Relaxed point defects in RuMg2H6 (Fm-3m)

Each is one defect in a periodic cell, named by the atoms that it adds and removes. Nearby atoms may have rearranged, and its site needn't be the most stable one. Unless it was free, the lattice is the bulk crystal's, which may come from another functional.

One H vacancy (H77Mg26Ru13, charge +1), loosely relaxed in r2SCAN+rVV10:
116
Lattice="9.88 -3.2933 0 0 -9.88 -3.2933 -3.2933 0 -9.88" pbc="T T T"
H -0.148 -9.886 -11.589
Mg 4.964 -11.495 -11.485
H 3.303 -9.889 -11.497
H 6.578 -9.859 -11.533
Mg 1.644 -8.24 -11.543
Mg 4.93 -8.234 -11.524
H -0.023 -6.581 -11.496
Mg -1.644 -8.123 -11.411
H 3.321 -11.495 -9.895
H 6.574 -11.545 -9.851
Ru -0.039 -9.88 -9.904
H 1.641 -9.891 -9.946
H 4.9 -9.865 -9.869
Ru 6.571 -9.869 -9.856
H -0.015 -8.205 -9.89
H 3.286 -8.247 -9.884
H 6.556 -8.198 -9.857
H 1.636 -6.568 -9.902
Ru 3.309 -6.57 -9.885
H 4.987 -6.591 -9.877
H 6.722 -4.972 -9.878
H 0.067 -4.949 -9.886
H 3.334 -4.891 -9.889
H -1.699 -3.405 -9.886
Ru -0.035 -3.28 -9.886
H 5.127 -3.295 -9.87
H 1.646 -3.212 -9.879
H -0.155 -1.599 -9.887
H -1.705 -9.874 -9.789
H -1.632 -6.549 -9.829
H 3.352 -9.884 -8.251
Mg 1.637 -8.221 -8.27
H 0.005 -6.568 -8.289
H 3.376 -3.294 -8.282
Mg 1.65 -1.643 -8.252
Mg 4.939 -11.53 -8.216
H 0.039 -9.88 -8.237
H 6.549 -9.87 -8.182
Mg -1.659 -8.232 -8.214
Mg 4.93 -8.234 -8.222
H 3.309 -6.568 -8.212
H 6.575 -6.611 -8.236
Mg -1.659 -4.955 -8.228
Mg 4.966 -4.977 -8.194
Mg 1.66 -4.925 -8.25
H -0.025 -3.286 -8.211
H 6.707 -3.295 -8.203
Mg -1.643 -1.764 -8.122
H 1.584 -9.875 -6.718
H 6.61 -11.499 -6.563
Ru 3.245 -9.884 -6.582
H 8.207 -9.857 -6.621
H 6.551 -8.278 -6.56
H -0.006 -8.247 -6.623
H 3.271 -8.209 -6.594
Ru 0.002 -6.57 -6.619
H 1.676 -6.552 -6.629
H 4.894 -6.603 -6.566
Ru 6.565 -6.605 -6.558
H 3.313 -4.964 -6.598
H 0.004 -4.899 -6.616
H 6.577 -4.929 -6.556
H 1.644 -3.282 -6.647
Ru 3.32 -3.291 -6.601
H 4.995 -3.297 -6.56
H -0.032 -1.676 -6.597
H 4.922 -9.895 -6.494
H -1.639 -3.338 -6.536
Mg 1.65 -8.119 -5.061
Mg 8.262 -11.496 -4.968
H 0.126 -9.876 -4.973
H 6.614 -9.902 -4.964
H 3.276 -6.596 -4.967
Mg 1.64 -4.92 -4.964
H -0.005 -3.308 -4.993
Mg 1.638 -1.646 -4.982
Mg 4.946 -11.529 -4.93
H 3.118 -9.881 -4.896
Mg 4.928 -8.253 -4.929
Mg 8.223 -8.239 -4.941
H -0.007 -6.565 -4.94
H 6.552 -6.606 -4.887
Mg 4.938 -4.947 -4.927
Mg 8.217 -4.948 -4.919
H 3.276 -3.291 -4.928
H 6.558 -3.296 -4.938
H 6.655 -11.577 -3.291
Ru 0.135 -9.88 -3.294
H 4.912 -9.921 -3.303
Ru 6.6 -9.901 -3.29
H 8.274 -9.879 -3.282
H 3.159 -8.285 -3.292
H 0.109 -8.201 -3.295
H 6.571 -8.227 -3.291
H 4.932 -6.659 -3.277
Ru 3.254 -6.601 -3.292
H 8.201 -6.589 -3.325
H 1.59 -6.476 -3.308
H -0.031 -4.977 -3.315
H 6.579 -4.97 -3.272
H 3.35 -4.931 -3.294
Ru -0.004 -3.308 -3.321
H 1.67 -3.35 -3.33
Ru 6.604 -3.295 -3.267
H 8.282 -3.308 -3.304
H 3.257 -1.68 -3.298
H 0.011 -1.631 -3.33
H 4.929 -3.275 -3.246
Mg 1.654 -1.757 -1.769
H 6.602 -6.585 -1.681
Mg 8.262 -4.974 -1.677
H 3.275 -3.302 -1.681
Mg 1.63 -4.94 -1.65
Mg 4.951 -4.939 -1.641
H -0.011 -3.315 -1.643
H 6.655 -3.29 -1.588

One Mg vacancy (H78Mg25Ru13, charge -1, atomic moments summing to 1 μB), loosely relaxed in r2SCAN+rVV10:
116
Lattice="9.88 -3.2933 0 0 -9.88 -3.2933 -3.2933 0 -9.88" pbc="T T T"
H 0.018 -6.57 -11.557
Mg 5.09 -11.528 -11.54
H 0.019 -9.893 -11.499
H 3.293 -9.884 -11.506
H 6.586 -9.879 -11.501
Mg 1.502 -8.238 -11.517
Mg 4.906 -8.249 -11.516
H 3.338 -11.508 -9.903
H 6.553 -11.5 -9.857
H -1.612 -9.888 -9.873
H 1.736 -9.901 -9.873
H 4.857 -9.854 -9.871
H 3.236 -8.258 -9.888
H 6.576 -8.15 -9.863
H -1.673 -6.561 -9.851
H 1.595 -6.58 -9.878
Ru 3.265 -6.587 -9.879
H 4.939 -6.606 -9.879
H 0.002 -4.966 -9.881
H 6.573 -5.029 -9.893
H 3.259 -4.914 -9.886
H -1.663 -3.291 -9.887
Ru 0.011 -3.293 -9.882
H 1.684 -3.295 -9.868
H 4.861 -3.298 -9.899
H 0.014 -1.62 -9.877
Ru 0.063 -9.94 -9.824
Ru 6.531 -9.823 -9.825
H 0.043 -8.262 -9.841
Mg -1.636 -8.227 -8.385
H -0.007 -6.574 -8.262
H 6.612 -6.553 -8.264
Mg 4.946 -4.934 -8.26
H 3.317 -3.277 -8.267
H 6.581 -3.308 -8.27
Mg 4.954 -11.512 -8.245
H 3.298 -9.891 -8.24
H 6.595 -9.886 -8.154
Mg 1.631 -8.247 -8.21
Mg 4.916 -8.204 -8.219
H 3.272 -6.594 -8.204
Mg -1.651 -4.917 -8.243
Mg 1.642 -4.938 -8.234
H -0.007 -3.289 -8.207
Mg 1.675 -1.645 -8.222
Mg -1.631 -1.501 -8.24
H 0.004 -9.894 -8.148
H 6.614 -11.5 -6.601
Ru 3.299 -9.886 -6.567
H 8.208 -9.879 -6.599
H -0.013 -8.257 -6.597
H 3.3 -8.213 -6.571
H 6.579 -8.248 -6.581
Ru 0.002 -6.585 -6.59
H 1.675 -6.609 -6.584
H 4.923 -6.566 -6.618
Ru 6.595 -6.576 -6.593
H 3.306 -4.972 -6.623
H 0.009 -4.909 -6.586
H 6.603 -4.903 -6.581
H -1.612 -3.291 -6.595
H 1.641 -3.301 -6.603
Ru 3.312 -3.299 -6.596
H 4.986 -3.305 -6.582
H 0.025 -1.733 -6.57
H 1.625 -9.866 -6.533
H 4.971 -9.889 -6.534
Mg 8.242 -11.543 -4.968
H -0.008 -9.885 -5.03
H 6.588 -9.885 -4.974
H 3.302 -6.589 -5.024
Mg 4.97 -4.918 -4.968
Mg 8.257 -4.94 -4.955
H 0.01 -3.335 -4.966
H 6.595 -3.291 -4.982
Mg 4.948 -11.535 -4.932
H 3.306 -9.889 -4.894
Mg 4.947 -8.224 -4.926
Mg 8.235 -8.246 -4.947
H 0.003 -6.589 -4.916
H 6.615 -6.581 -4.918
Mg 1.659 -4.961 -4.945
H 3.298 -3.277 -4.92
Mg 1.669 -1.674 -4.921
Mg 1.642 -8.242 -4.797
Ru 3.347 -6.538 -3.351
H 6.59 -11.558 -3.289
H 1.62 -9.913 -3.317
H 4.917 -9.876 -3.304
Ru 6.588 -9.887 -3.297
H 8.264 -9.895 -3.301
H -0.011 -8.268 -3.318
H 3.301 -8.209 -3.305
H 6.597 -8.212 -3.284
H 1.675 -6.575 -3.312
H 5.019 -6.598 -3.291
H 8.205 -6.607 -3.296
H -0.01 -4.997 -3.307
H 6.6 -4.966 -3.308
H 3.296 -4.865 -3.295
Ru 0.001 -3.324 -3.292
H 1.672 -3.332 -3.275
H 4.914 -3.261 -3.33
Ru 6.587 -3.289 -3.31
H 8.259 -3.29 -3.322
H 0.005 -1.651 -3.296
H 3.276 -1.68 -3.279
H 6.556 -6.595 -1.672
Mg 8.209 -4.971 -1.671
Mg 4.926 -4.942 -1.656
H 3.293 -3.295 -1.674
Mg 1.639 -5.087 -1.643
H 0.001 -3.347 -1.62
H 6.57 -3.293 -1.637
Mg 1.635 -1.683 -1.63
Ru 9.827 -3.356 -0.064

One Ru vacancy (H78Mg26Ru12, charge -2), loosely relaxed in r2SCAN+rVV10:
116
Lattice="9.88 -3.2933 0 0 -9.88 -3.2933 -3.2933 0 -9.88" pbc="T T T"
Mg 5.08 -11.667 -11.677
Mg -1.792 -8.376 -11.663
H 6.586 -9.874 -11.551
H -0.003 -9.879 -11.544
H 3.296 -9.898 -11.502
Mg 1.624 -8.231 -11.519
Mg 4.928 -8.238 -11.53
H -0.012 -6.601 -11.501
H 3.313 -11.501 -9.899
H 6.585 -11.542 -9.89
H -1.67 -9.874 -9.891
Ru 0.001 -9.88 -9.874
H 1.675 -9.886 -9.857
H 4.913 -9.883 -9.901
Ru 6.587 -9.869 -9.882
H 3.274 -8.261 -9.879
H -0.015 -8.207 -9.888
H 6.59 -8.196 -9.878
H -1.621 -6.598 -9.892
H 1.618 -6.577 -9.881
Ru 3.293 -6.589 -9.883
H 4.964 -6.589 -9.883
H 0.002 -4.967 -9.884
H 6.584 -5.015 -9.881
H 3.32 -4.916 -9.886
H -1.661 -3.274 -9.889
Ru 0.012 -3.29 -9.882
H 1.685 -3.305 -9.874
H 4.869 -3.29 -9.884
H 0.012 -1.622 -9.874
Mg 5.093 -4.793 -8.389
Mg -1.779 -1.504 -8.374
Mg 4.938 -11.519 -8.259
H 3.296 -9.882 -8.26
H 0.005 -6.587 -8.26
H 6.592 -6.583 -8.262
H 3.314 -3.293 -8.262
H -0.003 -9.882 -8.197
H 6.586 -9.868 -8.205
Mg -1.649 -8.222 -8.237
Mg 1.646 -8.227 -8.205
Mg 4.932 -8.206 -8.234
H 3.312 -6.567 -8.209
Mg -1.637 -4.919 -8.232
Mg 1.676 -4.941 -8.227
H -0.01 -3.279 -8.207
H 6.591 -3.291 -8.17
Mg 1.648 -1.647 -8.223
H 6.606 -11.502 -6.579
H 1.618 -9.879 -6.584
Ru 3.293 -9.881 -6.585
H 4.964 -9.885 -6.583
H 8.208 -9.895 -6.579
H -0.007 -8.259 -6.571
H 6.582 -8.263 -6.585
H 3.275 -8.208 -6.571
Ru 0 -6.589 -6.587
H 1.673 -6.61 -6.557
H 4.913 -6.566 -6.618
Ru 6.585 -6.589 -6.59
H 3.313 -4.967 -6.607
H 0.005 -4.913 -6.59
H 6.593 -4.918 -6.604
H -1.622 -3.28 -6.596
H 1.623 -3.292 -6.593
Ru 3.295 -3.293 -6.592
H 4.969 -3.295 -6.592
H -0.021 -1.673 -6.599
Mg 4.94 -11.529 -4.953
H -0.007 -9.885 -5.007
H 6.598 -9.899 -4.968
H 3.273 -6.611 -4.967
Mg 4.94 -4.948 -4.971
H 0.002 -3.306 -4.969
H 6.589 -3.295 -4.979
H 3.274 -9.881 -4.915
Mg 8.224 -8.256 -4.943
Mg 4.911 -8.234 -4.949
H -0.006 -6.592 -4.914
H 6.582 -6.589 -4.916
Mg 1.655 -4.969 -4.942
Mg 8.236 -4.953 -4.941
H 3.29 -3.295 -4.916
Mg 1.648 -1.657 -4.918
Mg 8.368 -11.674 -4.805
Mg 1.495 -8.383 -4.788
H 6.575 -11.553 -3.299
H 1.716 -9.884 -3.289
H 4.901 -9.87 -3.304
Ru 6.574 -9.885 -3.293
H 8.248 -9.901 -3.285
H 3.269 -8.26 -3.288
H 0.003 -8.163 -3.295
H 6.585 -8.208 -3.294
H 1.623 -6.588 -3.293
Ru 3.294 -6.589 -3.293
H 4.969 -6.596 -3.297
H 8.207 -6.577 -3.283
H -0.002 -4.979 -3.297
H 6.605 -4.968 -3.286
H 3.311 -4.915 -3.299
Ru -0.001 -3.305 -3.292
H 1.673 -3.288 -3.271
H 4.912 -3.291 -3.318
Ru 6.588 -3.293 -3.303
H 8.257 -3.3 -3.287
H 3.271 -1.674 -3.274
H 0.001 -1.633 -3.283
H 6.601 -6.572 -1.675
Mg 4.963 -4.943 -1.658
H 3.288 -3.274 -1.674
Mg 1.659 -4.94 -1.646
H 0 -3.299 -1.623
H 6.593 -3.295 -1.632
Mg 8.377 -4.803 -1.516
Mg 1.507 -1.514 -1.505

One Ru vacancy (H78Mg26Ru12, charge -1, atomic moments summing to 0.5 μB), loosely relaxed in r2SCAN+rVV10:
116
Lattice="9.88 -3.2933 0 0 -9.88 -3.2933 -3.2933 0 -9.88" pbc="T T T"
Mg 5.057 -11.618 -11.588
H -0.05 -9.88 -11.562
H 6.592 -9.893 -11.561
Mg -1.77 -8.33 -11.587
H 3.304 -9.899 -11.503
Mg 1.63 -8.233 -11.525
Mg 4.928 -8.235 -11.529
H -0.02 -6.605 -11.502
H 6.572 -11.553 -9.854
H 3.322 -11.503 -9.895
H -1.673 -9.866 -9.852
Ru -0.006 -9.879 -9.881
H 1.673 -9.891 -9.891
H 4.913 -9.877 -9.905
Ru 6.587 -9.878 -9.883
H -0.003 -8.203 -9.891
H 3.258 -8.248 -9.881
H 6.599 -8.205 -9.888
H -1.621 -6.61 -9.882
Ru 3.305 -6.573 -9.877
H 4.976 -6.604 -9.88
H 1.629 -6.539 -9.886
H 0.002 -4.956 -9.883
H 3.376 -4.898 -9.886
H 6.577 -4.894 -9.881
H -1.677 -3.279 -9.896
Ru -0.003 -3.279 -9.882
H 1.674 -3.282 -9.867
H 5.208 -3.286 -9.886
H -0.04 -1.607 -9.879
H 3.327 -9.881 -8.257
H 0.01 -6.568 -8.257
H 6.594 -6.564 -8.271
Mg 5.071 -4.837 -8.302
H 3.372 -3.294 -8.27
Mg -1.759 -1.545 -8.296
Mg 4.937 -11.523 -8.236
H 0.022 -9.877 -8.212
H 6.576 -9.859 -8.209
Mg -1.648 -8.226 -8.236
Mg 1.652 -8.222 -8.228
Mg 4.933 -8.211 -8.233
H 3.316 -6.559 -8.207
Mg -1.637 -4.921 -8.235
Mg 1.673 -4.931 -8.233
H -0.027 -3.273 -8.208
Mg 1.645 -1.645 -8.232
H 6.591 -3.293 -8.122
H 6.613 -11.504 -6.58
H 1.617 -9.872 -6.639
Ru 3.283 -9.878 -6.584
H 8.208 -9.886 -6.593
H -0.011 -8.265 -6.608
H 6.578 -8.257 -6.597
H 3.28 -8.207 -6.576
Ru 0.003 -6.593 -6.587
H 1.674 -6.615 -6.559
H 4.913 -6.561 -6.616
Ru 6.584 -6.583 -6.59
H 3.307 -4.969 -6.6
H 0.009 -4.918 -6.579
H 6.597 -4.911 -6.568
H -1.622 -3.289 -6.583
H 1.626 -3.286 -6.633
Ru 3.302 -3.296 -6.591
H -0.027 -1.671 -6.597
H 4.96 -9.89 -6.543
H 4.969 -3.303 -6.537
H -0.004 -9.883 -5.054
H 6.615 -9.903 -4.969
H 3.27 -6.617 -4.968
H 0.011 -3.316 -4.967
H 6.564 -3.3 -4.964
Mg 8.346 -11.631 -4.88
Mg 4.941 -11.53 -4.944
H 3.215 -9.881 -4.905
Mg 1.515 -8.338 -4.873
Mg 8.224 -8.254 -4.941
Mg 4.913 -8.244 -4.943
H -0.007 -6.612 -4.905
H 6.577 -6.607 -4.919
Mg 1.654 -4.965 -4.943
Mg 4.935 -4.953 -4.948
Mg 8.235 -4.95 -4.94
H 3.26 -3.295 -4.919
Mg 1.65 -1.653 -4.94
H 6.627 -11.569 -3.296
H 1.378 -9.889 -3.289
H 4.913 -9.894 -3.31
Ru 6.591 -9.897 -3.294
H 8.263 -9.897 -3.279
H 0.009 -8.282 -3.295
H 3.212 -8.277 -3.289
H 6.584 -8.22 -3.294
H 1.61 -6.573 -3.295
Ru 3.279 -6.602 -3.297
H 4.957 -6.635 -3.291
H 8.208 -6.567 -3.295
H -0.012 -4.97 -3.288
H 6.591 -4.972 -3.285
H 3.328 -4.927 -3.296
Ru 0.002 -3.297 -3.294
H 1.675 -3.298 -3.27
H 4.914 -3.286 -3.284
Ru 6.591 -3.296 -3.294
H 8.259 -3.309 -3.325
H 3.265 -1.673 -3.281
H 0.014 -1.622 -3.321
H 6.608 -6.571 -1.674
Mg 4.957 -4.943 -1.651
H 3.282 -3.275 -1.673
Mg 1.658 -4.94 -1.647
Mg 8.356 -4.846 -1.589
H -0.006 -3.283 -1.616
H 6.639 -3.295 -1.614
Mg 1.53 -1.558 -1.587

One interstitial Mg atom (H78Mg27Ru13, charge +2), loosely relaxed in r2SCAN+rVV10:
118
Lattice="9.88 -3.2933 0 0 -9.88 -3.2933 -3.2933 0 -9.88" pbc="T T T"
H 0.024 -9.924 -11.557
H 6.682 -9.892 -11.572
Mg 4.984 -11.49 -11.549
H 3.286 -9.885 -11.472
Mg -1.621 -8.216 -11.515
Mg 1.675 -8.238 -11.505
Mg 4.97 -8.219 -11.541
H -0.067 -6.403 -11.548
H 1.653 -6.542 -10.148
H 4.947 -9.864 -9.967
H 3.567 -11.564 -9.928
H 6.587 -11.551 -9.88
Ru 0.008 -9.871 -9.887
H 1.686 -9.94 -9.866
Ru 6.62 -9.875 -9.9
H -1.667 -9.848 -9.909
H 0.049 -8.19 -9.949
H 6.644 -8.198 -9.917
H -0.025 -4.942 -9.871
H 3.329 -4.886 -9.924
H 6.646 -4.938 -9.904
H -1.671 -3.254 -9.926
Ru 0.001 -3.263 -9.898
H 1.678 -3.251 -9.884
H 4.952 -3.245 -9.935
H 0.004 -1.591 -9.948
H 3.28 -8.237 -9.828
H -1.585 -6.605 -9.845
Ru 3.297 -6.556 -9.848
H 4.965 -6.581 -9.676
Mg 4.995 -8.359 -8.384
Mg 5.104 -4.78 -8.387
H 3.328 -10.016 -8.284
Mg 1.561 -8.313 -8.275
H 0.137 -6.603 -8.25
H 6.696 -6.581 -8.251
H 2.715 -6.539 -8.292
Mg -1.63 -4.935 -8.253
Mg 1.531 -4.823 -8.347
H 3.34 -3.331 -8.264
Mg 1.654 -1.604 -8.262
Mg 4.978 -11.519 -8.225
H 6.581 -9.869 -8.222
H -0.028 -9.842 -8.21
Mg -1.631 -8.209 -8.241
H -0.035 -3.216 -8.217
H 6.619 -3.237 -8.216
Mg -1.608 -1.618 -8.24
H 3.132 -8.238 -6.819
H 8.235 -9.851 -6.718
H 5.083 -7.304 -6.667
H 6.63 -11.46 -6.582
H 1.632 -9.943 -6.617
Ru 3.304 -9.885 -6.613
H 4.986 -9.821 -6.579
H -0.027 -8.249 -6.559
H 6.898 -8.231 -6.565
Ru 0.005 -6.579 -6.572
Ru 6.572 -6.594 -6.582
Mg 3.514 -6.346 -6.632
H 0.016 -4.889 -6.603
H 6.471 -4.93 -6.605
Ru 3.295 -3.322 -6.592
H 1.67 -2.945 -6.636
H -0.042 -1.657 -6.551
H 2.537 -4.785 -6.536
H 4.957 -3.454 -6.548
H -1.662 -3.08 -6.518
H 1.645 -6.708 -6.289
H 0.045 -9.871 -4.98
H 0.039 -3.28 -4.963
H 6.653 -3.263 -4.952
Mg 4.964 -11.511 -4.94
Mg 8.246 -11.498 -4.94
H 6.665 -9.872 -4.945
H 3.294 -9.762 -4.936
Mg 1.613 -8.293 -4.898
Mg 8.253 -8.209 -4.918
H 3.428 -7.031 -4.911
H 6.529 -6.57 -4.906
H -0.144 -6.548 -4.906
Mg 8.269 -4.9 -4.926
H 3.281 -3.218 -4.918
Mg 1.646 -1.638 -4.927
Mg 5.051 -8.333 -4.83
Mg 1.537 -4.889 -4.788
Mg 5.094 -4.8 -4.787
H 1.656 -6.582 -3.401
H 8.208 -6.552 -3.351
H 3.325 -4.898 -3.433
H 6.615 -11.547 -3.273
H 4.932 -9.886 -3.298
Ru 6.607 -9.876 -3.263
Ru 0.041 -9.848 -3.31
H 1.713 -9.85 -3.277
H 0.035 -8.175 -3.312
Ru 3.333 -6.569 -3.314
Ru -0.001 -3.266 -3.284
Ru 6.623 -3.253 -3.271
H 8.293 -3.256 -3.257
H 4.946 -3.228 -3.273
H -0.001 -1.597 -3.303
H 8.28 -9.877 -3.223
H 6.624 -8.196 -3.242
H 5.004 -6.564 -3.168
H -0.02 -4.945 -3.24
H 6.64 -4.933 -3.229
H 1.676 -3.263 -3.223
H 3.366 -1.659 -3.206
H 3.322 -8.228 -3.096
Mg 4.955 -4.891 -1.651
Mg 8.265 -4.906 -1.663
H 3.315 -3.313 -1.689
Mg 1.671 -1.637 -1.652
H 6.82 -6.593 -1.612
Mg 1.653 -4.906 -1.629
H -0.065 -3.247 -1.61
H 6.614 -3.232 -1.601

One interstitial Mg atom (H78Mg27Ru13, charge +3, atomic moments summing to 0.8 μB), loosely relaxed in r2SCAN+rVV10:
118
Lattice="9.88 -3.2933 0 0 -9.88 -3.2933 -3.2933 0 -9.88" pbc="T T T"
Mg 5.024 -11.48 -11.588
H 0.031 -9.927 -11.553
H 6.68 -9.897 -11.562
H 3.287 -9.917 -11.472
Mg -1.62 -8.217 -11.508
Mg 1.671 -8.242 -11.489
Mg 4.965 -8.216 -11.544
H -0.072 -6.413 -11.522
H 1.64 -6.547 -10.151
H 4.942 -9.898 -9.979
H 4.959 -3.232 -9.964
H 3.551 -11.649 -9.932
H 6.609 -11.543 -9.865
H 1.693 -9.967 -9.86
Ru 0.014 -9.891 -9.881
Ru 6.617 -9.869 -9.888
H -1.66 -9.843 -9.909
H 3.254 -8.251 -9.863
H 0.051 -8.208 -9.937
H 6.623 -8.19 -9.92
Ru 3.288 -6.569 -9.872
H -0.036 -4.94 -9.881
H 3.326 -4.899 -9.947
H 6.652 -4.937 -9.937
Ru -0.005 -3.263 -9.88
H 1.676 -3.255 -9.869
H -1.676 -3.248 -9.915
H 0.006 -1.591 -9.944
H -1.589 -6.596 -9.837
H 4.957 -6.6 -9.712
Mg 5.09 -4.803 -8.481
Mg 4.926 -8.389 -8.438
Mg 1.512 -4.886 -8.397
H 3.33 -10.051 -8.293
Mg 1.552 -8.317 -8.275
H 0.126 -6.599 -8.256
H 2.742 -6.564 -8.297
Mg -1.624 -4.943 -8.291
H 3.397 -3.408 -8.266
Mg -1.593 -1.579 -8.28
Mg 1.631 -1.588 -8.298
Mg 5.021 -11.504 -8.181
H -0.024 -9.85 -8.205
H 6.575 -9.837 -8.21
Mg -1.629 -8.206 -8.237
H 6.615 -6.513 -8.245
H -0.034 -3.221 -8.196
H 6.622 -3.237 -8.235
H 3.128 -8.243 -6.832
H 8.222 -9.829 -6.72
H 6.644 -11.456 -6.569
H 1.632 -9.943 -6.62
Ru 3.306 -9.894 -6.622
H 4.985 -9.831 -6.574
H -0.029 -8.234 -6.569
H 6.987 -8.081 -6.564
H 5.136 -7.464 -6.645
Ru -0.005 -6.559 -6.578
Ru 6.479 -6.508 -6.579
Mg 3.526 -6.347 -6.633
H -0.007 -4.874 -6.606
H 6.688 -4.865 -6.582
H 2.408 -4.733 -6.554
Ru 3.387 -3.407 -6.593
H 5.033 -3.237 -6.571
H 1.824 -2.865 -6.631
H -0.048 -1.68 -6.551
H -1.757 -3.09 -6.514
H 1.639 -6.695 -6.285
H 0.057 -9.871 -4.999
H 0.056 -3.29 -4.985
Mg 4.969 -11.515 -4.939
Mg 8.247 -11.5 -4.949
H 3.288 -9.764 -4.945
H 6.657 -9.837 -4.95
Mg 1.609 -8.298 -4.91
Mg 8.264 -8.229 -4.879
H 3.389 -7.004 -4.902
H -0.152 -6.547 -4.911
H 6.444 -6.517 -4.905
Mg 8.283 -4.862 -4.895
H 3.354 -3.295 -4.923
H 6.655 -3.262 -4.936
Mg 1.633 -1.629 -4.893
Mg 4.987 -8.344 -4.763
Mg 1.52 -4.949 -4.746
Mg 5.069 -4.811 -4.699
H 1.641 -6.609 -3.357
H 8.206 -6.549 -3.379
H 3.3 -4.906 -3.391
H 6.621 -11.548 -3.279
H 4.93 -9.9 -3.29
Ru 6.608 -9.875 -3.265
Ru 0.048 -9.847 -3.327
H 1.72 -9.846 -3.296
H 0.045 -8.173 -3.333
Ru 3.317 -6.581 -3.286
Ru 0 -3.271 -3.305
Ru 6.626 -3.249 -3.256
H 0.004 -1.601 -3.308
H 8.28 -9.87 -3.229
H 6.613 -8.195 -3.233
H -0.025 -4.95 -3.236
H 6.64 -4.928 -3.208
H 1.676 -3.272 -3.229
H 8.297 -3.251 -3.242
H 4.948 -3.222 -3.245
H 3.362 -1.668 -3.204
H 3.318 -8.239 -3.079
H 4.989 -6.563 -3.146
Mg 8.266 -4.907 -1.684
H 3.314 -3.307 -1.673
Mg 1.67 -1.639 -1.658
H 6.813 -6.595 -1.633
Mg 1.648 -4.908 -1.622
Mg 4.953 -4.894 -1.64
H -0.07 -3.244 -1.629
H 6.611 -3.23 -1.587

One interstitial Ru atom (H78Mg26Ru14, charge +2), loosely relaxed in r2SCAN+rVV10:
118
Lattice="9.88 -3.2933 0 0 -9.88 -3.2933 -3.2933 0 -9.88" pbc="T T T"
H 6.566 -9.911 -11.566
H -0.025 -9.844 -11.59
Mg 4.941 -11.528 -11.545
H 3.295 -9.832 -11.496
Mg 4.923 -8.253 -11.522
Mg -1.666 -8.249 -11.538
Mg 1.654 -8.238 -11.534
H 0.007 -6.663 -11.525
H 3.282 -11.525 -10.002
H 1.69 -3.322 -9.952
H 6.594 -11.568 -9.894
H -1.701 -9.883 -9.916
Ru -0.027 -9.884 -9.915
H 1.65 -9.861 -9.923
H 4.905 -9.896 -9.893
Ru 6.58 -9.893 -9.891
H 3.306 -8.286 -9.867
H -0.032 -8.213 -9.894
H 6.565 -8.219 -9.884
H -1.626 -6.602 -9.887
H 1.625 -6.631 -9.871
Ru 3.3 -6.616 -9.871
H 4.975 -6.607 -9.873
H 0.002 -4.983 -9.931
H 6.581 -4.967 -9.86
H 3.304 -4.936 -9.857
Ru 0.008 -3.302 -9.909
Ru 6.557 -3.29 -9.881
H 0.019 -1.625 -9.882
H -1.655 -3.298 -9.755
H 4.885 -3.312 -9.837
Mg 5.054 -11.481 -8.322
H 3.275 -9.974 -8.276
Mg 1.622 -8.253 -8.259
Mg -1.645 -8.238 -8.257
Mg 4.94 -8.246 -8.25
H -0.012 -6.63 -8.289
H 6.557 -6.635 -8.279
H 0.063 -3.32 -8.272
H -0.049 -9.9 -8.236
H 6.588 -9.877 -8.216
H 3.301 -6.624 -8.196
Mg -1.654 -4.97 -8.233
Mg 1.641 -4.993 -8.232
Mg 4.949 -4.973 -8.248
H 3.251 -3.351 -8.225
H 6.587 -3.275 -8.21
Mg -1.672 -1.642 -8.242
Mg 1.634 -1.63 -8.249
H -1.607 -3.303 -6.658
H -0.032 -1.682 -6.661
H 6.464 -11.512 -6.599
H 1.593 -9.992 -6.609
Ru 3.278 -9.913 -6.595
H 8.191 -9.926 -6.621
H 4.937 -9.739 -6.596
H -0.005 -8.294 -6.599
H 3.2 -8.284 -6.637
H 6.63 -8.288 -6.592
H 4.92 -6.662 -6.587
Ru -0.014 -6.617 -6.616
H 1.661 -6.616 -6.609
Ru 6.6 -6.617 -6.61
H 3.273 -4.993 -6.572
H -0.027 -4.941 -6.637
H 6.582 -4.939 -6.633
H 1.599 -3.32 -6.569
Ru 3.277 -3.317 -6.588
H 4.953 -3.335 -6.628
Mg 4.966 -5.047 -5.059
Mg 1.565 -1.558 -5.078
H -0.087 -9.88 -4.973
H 6.6 -9.903 -4.965
Mg 8.239 -8.258 -4.966
Mg 1.611 -8.231 -4.961
H 3.281 -6.625 -4.997
Mg 1.585 -5.011 -5.008
Mg 8.213 -4.959 -4.985
H -0.025 -3.321 -4.98
H 6.53 -3.321 -4.982
Mg 8.227 -11.519 -4.941
H 3.273 -9.85 -4.92
Mg 4.967 -8.25 -4.946
H -0.028 -6.604 -4.938
H 6.653 -6.6 -4.929
H 3.349 -2.81 -4.933
Mg 5.041 -11.514 -4.82
H 1.659 -2.674 -3.382
H 4.913 -9.873 -3.29
Ru 6.589 -9.871 -3.288
H 1.649 -9.831 -3.307
H 8.264 -9.847 -3.282
H -0.062 -8.205 -3.302
H 3.343 -8.232 -3.325
H 6.578 -8.199 -3.323
H 1.613 -6.691 -3.326
H 8.273 -6.699 -3.276
Ru 3.281 -6.598 -3.319
H 4.967 -6.521 -3.322
H 0.123 -4.975 -3.307
H 6.747 -4.976 -3.293
H 4.902 -3.874 -3.298
Ru 0.024 -3.295 -3.303
Ru 3.282 -3.267 -3.281
Ru 6.557 -3.313 -3.305
H 8.188 -3.219 -3.343
H -0.19 -1.636 -3.306
H 6.614 -11.55 -3.229
H 3.916 -1.664 -3.23
H 3.056 -4.925 -2.903
H 6.609 -6.613 -1.671
H 2.726 -3.246 -1.656
Mg 1.512 -5.022 -1.579
Mg 4.992 -5.034 -1.551
Mg 8.224 -4.953 -1.623
H 0.056 -3.294 -1.622
H 6.626 -3.286 -1.627
Mg 1.562 -1.512 -1.581
